Relaxed surfaces of Li2CdSnTe4 (Pmn21)

Miller indices refer to the conventional cell with roughly a = 9.1 Å, b = 7.9 Å, c = 7.4 Å. A slab's termination, or an adsorbate's site, needn't be the most stable one. Unless it was free, the lattice is the bulk crystal's, which may come from another functional.

A (010) slab (4 Cd, 8 Li, 4 Sn and 16 Te atoms), relaxed in r2SCAN+rVV10:
32
Lattice="7.4244 0 0 0 8.9583 0 0 0 27.5347" pbc="T T F"
Te 4.555 2.205 7.009
Te 4.555 6.753 7.009
Li 7.18 2.263 7.708
Li 7.18 6.696 7.708
Te 0.995 0 8.429
Sn 3.781 0 8.471
Te 0.981 4.479 8.623
Cd 3.881 4.479 8.581
Cd 0.067 0 11.082
Te 4.649 0 11.09
Sn 0.042 4.479 11.209
Te 4.706 4.479 11.276
Li 3.721 2.205 12.368
Li 3.721 6.753 12.368
Te 0.98 2.267 12.57
Te 0.98 6.691 12.57
Te 4.692 2.212 14.964
Te 4.692 6.746 14.964
Li 0.009 2.274 15.166
Li 0.009 6.685 15.166
Te 0.993 0 16.259
Sn 3.755 0 16.326
Te 0.936 4.479 16.445
Cd 3.779 4.479 16.453
Te 4.693 0 18.911
Cd 0.168 0 18.954
Sn 0.069 4.479 19.064
Te 4.707 4.479 19.106
Li 3.467 2.217 19.827
Li 3.467 6.742 19.827
Te 0.843 2.274 20.526
Te 0.843 6.684 20.526

A (110) slab (4 Cd, 8 Li, 4 Sn and 16 Te atoms), relaxed in r2SCAN+rVV10:
32
Lattice="7.4244 0 0 0 11.8932 0 0 0 25.1752" pbc="T T F"
Te 0.908 2.684 7.03
Te 4.629 11.635 7.653
Cd 3.475 2.24 7.977
Li 7.268 0.425 8.056
Te 0.813 6.894 8.475
Li 3.472 6.847 8.828
Sn 0.104 4.362 9.075
Te 4.725 4.431 9.116
Te 1.009 10.876 10.024
Sn 3.776 10.988 10.199
Li 0.114 8.367 10.643
Te 4.752 8.451 10.647
Te 1.016 3.458 11.545
Li 3.784 3.501 11.531
Cd 0.066 0.798 11.955
Te 4.654 0.935 12.047
Te 0.942 7.585 13.128
Cd 3.778 7.721 13.221
Li 0.072 5.019 13.644
Te 4.728 5.061 13.63
Te 1.04 0.069 14.528
Li 3.826 0.152 14.532
Sn 0.064 9.424 14.976
Te 4.721 9.537 15.151
Te 1.013 4.089 16.059
Sn 3.816 4.158 16.1
Li 7.184 1.672 16.347
Te 4.525 1.626 16.7
Li 3.555 8.094 17.119
Cd 7.187 6.28 17.198
Te 0.917 8.777 17.522
Te 4.62 5.836 18.146

A (120) slab (6 Cd, 12 Li, 6 Sn and 24 Te atoms), relaxed in r2SCAN+rVV10 with the first 22 atoms held:
48
Lattice="7.4244 0 0 0 19.5499 0 0 0 26.4092" pbc="T T F"
Li 7.4 12.389 10.843
Te 0.896 14.925 11.118
Cd 3.735 14.964 11.207
Cd 0.022 0.481 11.617
Te 4.609 0.52 11.706
Te 0.945 3.149 12.05
Li 3.688 3.056 11.981
Te 4.658 8.251 12.541
Li 7.4 8.238 12.656
Te 0.952 10.76 12.773
Sn 3.711 10.822 12.913
Sn 7.423 15.964 13.496
Te 4.664 16.025 13.636
Li 3.688 18.548 13.753
Te 0.945 18.534 13.869
Te 4.658 4.086 14.359
Li 7.4 4.18 14.428
Te 0.896 6.715 14.703
Cd 3.735 6.754 14.792
Cd 0.022 11.821 15.202
Te 4.609 11.86 15.291
Li 3.688 14.396 15.566
Te 4.56 0.832 7.139
Te 0.853 3.865 7.474
Li 7.173 1.427 7.74
Cd 3.405 3.095 8.232
Te 4.513 16.345 8.851
Te 0.962 19.024 9.158
Sn 3.746 18.928 9.345
Li 7.143 16.666 9.445
Sn 0.036 4.758 9.963
Te 4.654 4.775 10.044
Te 0.731 7.354 10.19
Li 3.397 7.182 10.363
Te 4.584 12.257 10.721
Te 0.872 14.528 15.688
Li 7.109 0.053 16.046
Te 4.443 19.431 16.219
Te 0.942 2.46 16.365
Sn 3.749 2.477 16.446
Li 3.431 10.119 16.964
Sn 0.034 7.857 17.064
Te 4.674 7.761 17.251
Te 0.801 10.44 17.559
Cd 7.117 4.141 18.177
Li 3.46 5.809 18.67
Te 4.565 3.37 18.935
Te 0.848 6.403 19.27

A (230) slab (10 Cd, 20 Li, 10 Sn and 40 Te atoms), relaxed in r2SCAN+rVV10 with the first 48 atoms held:
80
Lattice="7.4244 0 0 0 31.0973 0 0 0 27.9688" pbc="T T F"
Cd 0.022 0.604 11.642
Te 0.952 10.949 11.605
Te 4.609 0.653 11.727
Li 3.688 3.204 11.707
Te 4.658 8.43 11.664
Sn 3.711 11.026 11.738
Sn 7.423 16.201 11.724
Li 3.688 18.797 11.682
Te 4.658 23.921 11.697
Te 0.896 26.573 11.735
Te 0.945 3.305 11.765
Li 7.4 8.429 11.78
Te 0.945 18.797 11.798
Li 7.4 24.022 11.754
Cd 3.735 26.622 11.819
Te 4.664 16.278 11.856
Cd 0.022 12.282 13.896
Te 4.658 20.107 13.917
Te 0.952 22.626 13.859
Li 3.688 30.475 13.935
Te 4.658 4.502 13.951
Li 7.4 4.603 14.008
Te 0.896 7.153 13.989
Te 4.609 12.331 13.98
Li 3.688 14.882 13.961
Te 0.945 14.983 14.018
Li 7.4 20.107 14.034
Sn 3.711 22.704 13.991
Sn 7.423 27.878 13.978
Cd 3.735 7.202 14.073
Te 4.664 27.955 14.11
Te 0.945 30.475 14.051
Te 0.952 3.207 16.112
Cd 0.022 23.96 16.149
Te 4.658 0.688 16.171
Sn 3.711 3.284 16.245
Sn 7.423 8.459 16.231
Li 3.688 11.055 16.189
Te 4.658 16.179 16.204
Te 0.896 18.831 16.242
Te 4.609 24.009 16.234
Li 3.688 26.56 16.215
Li 7.4 0.687 16.287
Te 0.945 11.055 16.305
Li 7.4 16.28 16.261
Cd 3.735 18.88 16.326
Te 0.945 26.661 16.272
Te 4.664 8.536 16.364
Te 4.555 0.433 7.145
Te 0.852 3.485 7.142
Li 7.161 1.096 7.686
Cd 3.406 2.805 7.979
Te 4.552 12.121 9.348
Te 0.818 15.075 9.335
Te 4.512 27.721 9.319
Te 0.962 30.419 9.317
Te 0.729 7.268 9.435
Sn 0.036 4.663 9.509
Sn 3.748 30.347 9.511
Te 4.654 4.685 9.585
Li 3.393 7.107 9.638
Li 7.203 12.645 9.867
Li 7.145 28.106 9.868
Cd 3.39 14.495 10.16
Cd 7.102 4.989 17.809
Li 3.491 6.84 18.102
Li 3.433 22.476 18.101
Li 7.105 12.377 18.331
Te 0.942 14.8 18.383
Te 4.441 12.216 18.534
Sn 3.748 14.822 18.46
Sn 0.036 20.235 18.458
Te 4.53 4.409 18.634
Te 0.84 7.364 18.62
Te 4.674 20.163 18.652
Te 0.8 22.861 18.65
Cd 7.118 16.68 19.99
Li 3.449 18.389 20.283
Te 4.564 16 20.827
Te 0.843 19.051 20.824
